Relaxed surfaces of FeMg2Ti3N6 (Imma)

Miller indices refer to the conventional cell with roughly a = 12.7 Å, b = 4.2 Å, c = 8.6 Å. A slab's termination, or an adsorbate's site, needn't be the most stable one. Unless it was free, the lattice is the bulk crystal's, which may come from another functional.

A (100) slab (8 Fe, 16 Mg, 48 N and 24 Ti atoms), relaxed in RPBE:
96
Lattice="8.5261 0 0 4.3003 8.7999 0 0 0 25.3061" pbc="T T F"
Mg 1.069 1.151 7.3
Mg 5.332 1.151 7.3
Mg 7.494 7.649 7.3
Mg 11.757 7.649 7.3
N 3.198 1.266 7.382
N 7.462 1.266 7.382
N 5.321 3.404 7.422
N 9.584 3.404 7.422
N 3.243 5.395 7.422
N 7.506 5.395 7.422
N 5.365 7.534 7.382
N 9.628 7.534 7.382
Ti 3.223 3.312 7.585
Ti 7.486 3.312 7.585
Ti 5.341 5.488 7.585
Ti 9.604 5.488 7.585
Ti 3.207 1.019 9.407
Ti 7.471 1.019 9.407
Ti 5.356 7.781 9.407
Ti 9.619 7.781 9.407
N 1.06 0.954 9.463
N 5.323 0.954 9.463
N 3.158 3.236 9.488
N 7.421 3.236 9.488
Fe 5.23 3.427 9.514
Fe 9.493 3.427 9.514
Fe 3.333 5.373 9.514
Fe 7.596 5.373 9.514
N 5.405 5.564 9.488
N 9.668 5.564 9.488
N 7.503 7.846 9.463
N 11.766 7.846 9.463
Ti 3.24 3.24 11.537
Ti 7.503 3.24 11.537
N 5.321 3.378 11.512
N 9.584 3.378 11.512
N 3.243 5.422 11.512
N 7.506 5.422 11.512
Ti 5.323 5.56 11.537
Ti 9.586 5.56 11.537
Mg 1.072 1.077 11.607
Mg 5.335 1.077 11.607
N 3.204 1.212 11.607
N 7.467 1.212 11.607
N 5.359 7.588 11.607
N 9.622 7.588 11.607
Mg 7.491 7.722 11.607
Mg 11.754 7.722 11.607
N 3.209 3.188 13.699
N 7.472 3.188 13.699
Mg 5.341 3.323 13.699
Mg 9.604 3.323 13.699
Mg 3.223 5.477 13.699
Mg 7.486 5.477 13.699
N 5.354 5.612 13.699
N 9.617 5.612 13.699
N 1.093 1.022 13.794
N 5.356 1.022 13.794
Ti 3.173 1.16 13.77
Ti 7.436 1.16 13.77
Ti 5.39 7.64 13.77
Ti 9.653 7.64 13.77
N 7.471 7.778 13.794
N 11.734 7.778 13.794
Fe 1.183 0.973 15.792
Fe 5.446 0.973 15.792
N 3.255 1.164 15.818
N 7.518 1.164 15.818
N 5.353 3.446 15.843
N 9.616 3.446 15.843
N 3.21 5.354 15.843
N 7.473 5.354 15.843
N 5.308 7.636 15.818
N 9.571 7.636 15.818
Fe 7.38 7.827 15.792
Fe 11.644 7.827 15.792
Ti 3.206 3.381 15.9
Ti 7.469 3.381 15.9
Ti 5.358 5.419 15.9
Ti 9.621 5.419 15.9
Ti 3.191 1.088 17.721
Ti 7.454 1.088 17.721
Ti 5.373 7.712 17.721
Ti 9.636 7.712 17.721
N 1.092 0.995 17.884
N 5.356 0.995 17.884
N 3.215 3.134 17.924
N 7.478 3.134 17.924
N 5.349 5.666 17.924
N 9.612 5.666 17.924
N 7.471 7.804 17.884
N 11.734 7.804 17.884
Mg 5.344 3.249 18.006
Mg 9.607 3.249 18.006
Mg 3.219 5.551 18.006
Mg 7.482 5.551 18.006

A (100) slab with H added as an adsorbate (8 Fe, 1 H, 16 Mg, 48 N and 24 Ti atoms, net moment 0.2 μB), relaxed in RPBE with the first 48 atoms held:
97
Lattice="8.5261 0 0 -4.2259 8.7999 0 0 0 25.3061" pbc="T T F"
Mg 1.069 1.151 6.05
Mg 5.332 1.151 6.05
Mg -1.032 7.649 6.05
Mg 3.231 7.649 6.05
N 3.198 1.266 6.132
N 7.462 1.266 6.132
N -3.161 7.534 6.132
N 1.102 7.534 6.132
N 1.058 3.404 6.172
N 5.321 3.404 6.172
N -1.02 5.395 6.172
N 3.243 5.395 6.172
Ti -1.04 3.312 6.335
Ti 3.223 3.312 6.335
Ti 1.078 5.488 6.335
Ti 5.341 5.488 6.335
N 1.06 0.954 8.213
Ti 3.207 1.019 8.157
N 5.323 0.954 8.213
Ti 7.471 1.019 8.157
N -1.105 3.236 8.238
N 3.158 3.236 8.238
N 1.142 5.564 8.238
N 5.405 5.564 8.238
Ti -3.17 7.781 8.157
N -1.023 7.846 8.213
Ti 1.093 7.781 8.157
N 3.24 7.846 8.213
Fe 0.967 3.427 8.264
Fe 5.23 3.427 8.264
Fe -0.93 5.373 8.264
Fe 3.333 5.373 8.264
Ti -1.023 3.24 10.287
Ti 3.24 3.24 10.287
N 1.058 3.378 10.262
N 5.321 3.378 10.262
N -1.02 5.422 10.262
N 3.243 5.422 10.262
Ti 1.06 5.56 10.287
Ti 5.323 5.56 10.287
Mg 1.072 1.077 10.357
Mg 5.335 1.077 10.357
N 3.204 1.212 10.357
N 7.467 1.212 10.357
N -3.167 7.588 10.357
N 1.096 7.588 10.357
Mg -1.035 7.722 10.357
Mg 3.228 7.722 10.357
Mg 1.101 3.306 12.45
Mg 5.321 3.347 12.435
Mg -1.045 5.504 12.427
N 5.357 5.602 12.444
N 1.101 1 12.55
N 5.342 1.029 12.528
Ti 3.203 1.182 12.523
N 3.21 3.182 12.468
N -1.05 3.25 12.479
Mg 3.229 5.51 12.475
N 1.093 5.622 12.454
Ti 1.046 7.615 12.509
Ti -3.091 7.655 12.542
N -1.028 7.76 12.521
Ti 7.409 1.014 12.556
N 3.21 7.797 12.556
Ti -1.052 3.357 14.377
Fe 1.168 0.89 14.563
N 3.169 1.191 14.588
Fe 5.427 1.155 14.57
N 7.582 1.252 14.608
N 1.057 3.442 14.624
N 5.394 3.396 14.624
N 3.213 5.325 14.605
N -1.042 5.371 14.616
N -3.268 7.593 14.582
Fe -1.09 7.623 14.575
N 1.146 7.613 14.585
Fe 3.149 7.954 14.562
Ti 3.197 3.388 14.672
Ti 1.073 5.418 14.688
Ti 5.377 5.435 14.684
Ti 7.431 0.995 16.523
Ti 3.203 1.119 16.492
Ti -3.091 7.723 16.489
Ti 1.036 7.707 16.49
N 3.213 7.837 16.649
N 1.096 0.979 16.671
N 5.348 1.001 16.691
N 3.213 3.124 16.692
Mg 3.223 5.59 16.748
N 1.095 5.686 16.688
N 5.348 5.653 16.689
N -1.03 7.788 16.702
Mg 1.07 3.223 16.778
Mg 5.352 3.279 16.805
Mg -1.041 5.5 16.835
N -1.043 3.201 17.213
H -1.043 3.127 18.246

A (100) slab with OH added as an adsorbate (8 Fe, 1 H, 16 Mg, 48 N, 1 O and 24 Ti atoms, net moment 0.8 μB), relaxed in RPBE with the first 48 atoms held:
98
Lattice="8.5261 0 0 -4.2259 8.7999 0 0 0 25.3061" pbc="T T F"
Mg 1.069 1.151 6.05
Mg 5.332 1.151 6.05
Mg -1.032 7.649 6.05
Mg 3.231 7.649 6.05
N 3.198 1.266 6.132
N 7.462 1.266 6.132
N -3.161 7.534 6.132
N 1.102 7.534 6.132
N 1.058 3.404 6.172
N 5.321 3.404 6.172
N -1.02 5.395 6.172
N 3.243 5.395 6.172
Ti -1.04 3.312 6.335
Ti 3.223 3.312 6.335
Ti 1.078 5.488 6.335
Ti 5.341 5.488 6.335
N 1.06 0.954 8.213
Ti 3.207 1.019 8.157
N 5.323 0.954 8.213
Ti 7.471 1.019 8.157
N -1.105 3.236 8.238
N 3.158 3.236 8.238
N 1.142 5.564 8.238
N 5.405 5.564 8.238
Ti -3.17 7.781 8.157
N -1.023 7.846 8.213
Ti 1.093 7.781 8.157
N 3.24 7.846 8.213
Fe 0.967 3.427 8.264
Fe 5.23 3.427 8.264
Fe -0.93 5.373 8.264
Fe 3.333 5.373 8.264
Ti -1.023 3.24 10.287
Ti 3.24 3.24 10.287
N 1.058 3.378 10.262
N 5.321 3.378 10.262
N -1.02 5.422 10.262
N 3.243 5.422 10.262
Ti 1.06 5.56 10.287
Ti 5.323 5.56 10.287
Mg 1.072 1.077 10.357
Mg 5.335 1.077 10.357
N 3.204 1.212 10.357
N 7.467 1.212 10.357
N -3.167 7.588 10.357
N 1.096 7.588 10.357
Mg -1.035 7.722 10.357
Mg 3.228 7.722 10.357
Mg 5.336 3.367 12.435
Mg 3.228 5.434 12.433
N 5.353 5.624 12.416
N 1.076 1.007 12.549
Ti 3.186 1.104 12.528
Ti 7.435 1.2 12.529
N -1.057 3.197 12.456
N 3.214 3.195 12.461
Mg 1.087 3.306 12.461
Mg -1.047 5.517 12.458
N 1.098 5.614 12.461
Ti -3.225 7.62 12.483
Ti 1.153 7.614 12.527
N 3.227 7.749 12.547
N 5.358 1.039 12.554
N -1.032 7.787 12.558
Fe 5.381 1.263 14.53
Fe 1.166 0.901 14.551
N 3.311 1.117 14.563
N 7.448 1.228 14.555
Ti -1.098 3.408 14.639
N 1.082 3.434 14.592
Ti 3.264 3.392 14.643
N 5.361 3.448 14.595
N -1.039 5.411 14.608
Ti 1.083 5.391 14.646
N 3.223 5.376 14.608
Fe 3.24 7.496 14.561
N 1.144 7.619 14.558
N -3.244 7.688 14.589
Fe -1.158 7.832 14.573
Ti 5.361 5.538 14.752
Ti 7.44 1.126 16.43
Ti 1.164 7.68 16.438
Ti 3.253 1.041 16.456
N 1.078 0.961 16.611
N 5.364 1.009 16.605
N -1.002 7.811 16.596
N 3.229 7.777 16.59
N -1.044 3.12 16.68
N 3.22 3.138 16.673
Mg 1.092 3.22 16.731
N 5.355 5.614 16.68
N 1.1 5.669 16.678
Mg 5.348 3.279 16.791
Mg 3.214 5.469 16.816
Mg -1.024 5.583 16.783
Ti -3.221 7.762 16.905
O -3.186 7.68 18.795
H -3.124 8.495 19.314

A (100) slab (8 Fe, 16 Mg, 48 N and 24 Ti atoms, net moment 0.1 μB), relaxed in RPBE with the first 48 atoms held:
96
Lattice="8.5261 0 0 -4.2259 8.7999 0 0 0 25.3061" pbc="T T F"
Mg 1.069 1.151 6.05
Mg 5.332 1.151 6.05
Mg -1.032 7.649 6.05
Mg 3.231 7.649 6.05
N 3.198 1.266 6.132
N 7.462 1.266 6.132
N -3.161 7.534 6.132
N 1.102 7.534 6.132
N 1.058 3.404 6.172
N 5.321 3.404 6.172
N -1.02 5.395 6.172
N 3.243 5.395 6.172
Ti -1.04 3.312 6.335
Ti 3.223 3.312 6.335
Ti 1.078 5.488 6.335
Ti 5.341 5.488 6.335
N 1.06 0.954 8.213
Ti 3.207 1.019 8.157
N 5.323 0.954 8.213
Ti 7.471 1.019 8.157
N -1.105 3.236 8.238
N 3.158 3.236 8.238
N 1.142 5.564 8.238
N 5.405 5.564 8.238
Ti -3.17 7.781 8.157
N -1.023 7.846 8.213
Ti 1.093 7.781 8.157
N 3.24 7.846 8.213
Fe 0.967 3.427 8.264
Fe 5.23 3.427 8.264
Fe -0.93 5.373 8.264
Fe 3.333 5.373 8.264
Ti -1.023 3.24 10.287
Ti 3.24 3.24 10.287
N 1.058 3.378 10.262
N 5.321 3.378 10.262
N -1.02 5.422 10.262
N 3.243 5.422 10.262
Ti 1.06 5.56 10.287
Ti 5.323 5.56 10.287
Mg 1.072 1.077 10.357
Mg 5.335 1.077 10.357
N 3.204 1.212 10.357
N 7.467 1.212 10.357
N -3.167 7.588 10.357
N 1.096 7.588 10.357
Mg -1.035 7.722 10.357
Mg 3.228 7.722 10.357
Mg 1.08 3.34 12.438
Mg 5.343 3.338 12.438
Mg -1.042 5.463 12.437
Mg 3.221 5.459 12.437
N 1.074 1.033 12.545
N 5.338 1.035 12.549
Ti 3.201 1.173 12.522
Ti 7.467 1.175 12.52
N -1.054 3.187 12.458
N 3.209 3.187 12.459
N 1.093 5.614 12.458
N 5.357 5.613 12.459
Ti -3.182 7.627 12.521
Ti 1.098 7.628 12.521
N 3.231 7.767 12.54
N -1.032 7.767 12.553
Fe 1.096 1.243 14.534
Fe 5.359 1.245 14.535
Fe -1.051 7.561 14.533
Fe 3.211 7.553 14.535
N 3.233 1.161 14.583
N 7.499 1.165 14.584
N 1.082 3.408 14.602
N 5.347 3.406 14.601
N -1.042 5.395 14.601
N 3.22 5.399 14.602
N -3.184 7.634 14.584
N 1.061 7.642 14.583
Ti -1.047 3.379 14.677
Ti 3.218 3.387 14.679
Ti 1.08 5.42 14.676
Ti 5.355 5.419 14.675
Ti 3.194 1.072 16.467
Ti 7.462 1.073 16.47
Ti -3.167 7.726 16.469
Ti 1.102 7.729 16.468
N 5.342 1.002 16.645
N -1.036 7.8 16.642
N 1.08 1 16.65
N -1.049 3.143 16.683
N 3.213 3.146 16.68
N 1.09 5.659 16.683
N 5.354 5.658 16.683
N 3.227 7.803 16.656
Mg 1.082 3.258 16.791
Mg 5.345 3.256 16.791
Mg -1.042 5.545 16.793
Mg 3.221 5.546 16.793
